Relaxed crystal structures

Tl5Te3 (I4/mcm), relaxed in PBE:
{"group": "I4/mcm", "cell": {"a": 9.021, "c": 13.247}, "sites": [["Tl", "4c", 0, 0, 0], ["Tl", "16l", 0.1494, 0.6494, 0.1556], ["Te", "4a", 0, 0, 0.25], ["Te", "8h", 0.3428, 0.8428, 0]]}

Tl4SnTe2Se (I4/mcm), relaxed in PBE:
{"group": "I4/mcm", "cell": {"a": 8.902, "c": 12.871}, "sites": [["Sn", "4c", 0, 0, 0], ["Tl", "16l", 0.1491, 0.6491, 0.1625], ["Se", "4a", 0, 0, 0.25], ["Te", "8h", 0.3378, 0.8378, 0]]}

Tl4GeTe3 (I4/mcm), relaxed in PBE:
{"group": "I4/mcm", "cell": {"a": 8.774, "c": 13.294}, "sites": [["Ge", "4c", 0, 0, 0], ["Tl", "16l", 0.145, 0.645, 0.1589], ["Te", "4a", 0, 0, 0.25], ["Te", "8h", 0.3316, 0.8316, 0]]}

Tl4PbSe3 (I4/mcm), relaxed in PBE:
{"group": "I4/mcm", "cell": {"a": 8.584, "c": 12.98}, "sites": [["Pb", "4c", 0, 0, 0], ["Tl", "16l", 0.1486, 0.6486, 0.1551], ["Se", "4a", 0, 0, 0.25], ["Se", "8h", 0.3339, 0.8339, 0]]}

PbIn4Te3 (I4/mcm), relaxed in PBE:
{"group": "I4/mcm", "cell": {"a": 8.856, "c": 13.04}, "sites": [["Pb", "4c", 0, 0, 0], ["In", "16l", 0.1461, 0.6461, 0.1625], ["Te", "4a", 0, 0, 0.25], ["Te", "8h", 0.3372, 0.8372, 0]]}
